Relaxed surfaces of ThN7Y6SrO (P4/mmm)

Miller indices refer to the conventional cell with roughly a = 3.5 Å, c = 19.8 Å. A slab's termination, or an adsorbate's site, needn't be the most stable one. Unless it was free, the lattice is the bulk crystal's, which may come from another functional.

A (001) slab with SrO beyond the crystal's formula (N7O2Sr2ThY6), relaxed in r2SCAN+rVV10:
18
Lattice="3.5016 0 0 0 3.5016 0 0 0 35.4998" pbc="T T F"
Sr 0 0 7.744
O 1.751 1.751 8.037
Y 1.751 1.751 10.317
N 0 0 10.386
Y 0 0 12.732
N 1.751 1.751 12.803
Y 1.751 1.751 15.136
N 0 0 15.254
Th 0 0 17.75
N 1.751 1.751 17.75
N 0 0 20.246
Y 1.751 1.751 20.364
N 1.751 1.751 22.697
Y 0 0 22.768
N 0 0 25.114
Y 1.751 1.751 25.182
O 1.751 1.751 27.463
Sr 0 0 27.756

A (001) slab with N5Sr3ThY6O3 beyond the crystal's formula (N26O6Sr6Th4Y24), relaxed in r2SCAN+rVV10:
66
Lattice="3.5016 0 0 0 7.0031 0 0 0 55.3796" pbc="T T F"
Sr 0 0 7.614
Sr 0 3.502 7.678
O 1.751 1.734 8.085
O 1.751 5.269 8.085
Y 1.751 1.87 10.345
Y 1.751 5.133 10.345
N 0 3.502 10.368
Y 0 0 12.836
N 1.751 1.748 12.765
Y 0 3.502 12.81
N 1.751 5.255 12.765
N 0 0 15.209
Y 1.751 1.756 15.169
N 0 3.502 15.233
Y 1.751 5.247 15.169
Th 0 0 17.75
N 1.751 1.749 17.757
Th 0 3.502 17.752
N 1.751 5.254 17.757
N 0 0 20.249
N 0 3.502 20.254
Y 1.751 1.751 20.351
Y 1.751 5.252 20.351
Y 0 0 22.741
N 1.751 1.75 22.713
Y 0 3.502 22.741
N 1.751 5.253 22.713
N 0 0 25.086
Y 1.751 1.751 25.136
N 0 3.502 25.086
Y 1.751 5.252 25.136
Sr 0 0 27.69
O 1.751 1.751 27.69
Sr 0 3.502 27.69
O 1.751 5.252 27.69
Y 1.751 1.751 30.244
Y 1.751 5.252 30.244
N 0 0 30.294
N 0 3.502 30.293
Y 0 0 32.638
Y 0 3.502 32.638
N 1.751 1.75 32.667
N 1.751 5.253 32.667
Y 1.751 1.751 35.029
Y 1.751 5.252 35.029
N 0 0 35.131
N 0 3.502 35.126
Th 0 0 37.63
N 1.751 1.749 37.622
Th 0 3.502 37.628
N 1.751 5.254 37.622
N 0 3.502 40.146
N 0 0 40.17
Y 1.751 1.756 40.211
Y 1.751 5.247 40.211
Y 0 0 42.544
N 1.751 1.748 42.615
Y 0 3.502 42.57
N 1.751 5.255 42.615
Y 1.751 1.87 45.035
N 0 3.502 45.012
Y 1.751 5.133 45.035
O 1.751 1.734 47.295
O 1.751 5.269 47.295
Sr 0 3.502 47.702
Sr 0 0 47.766
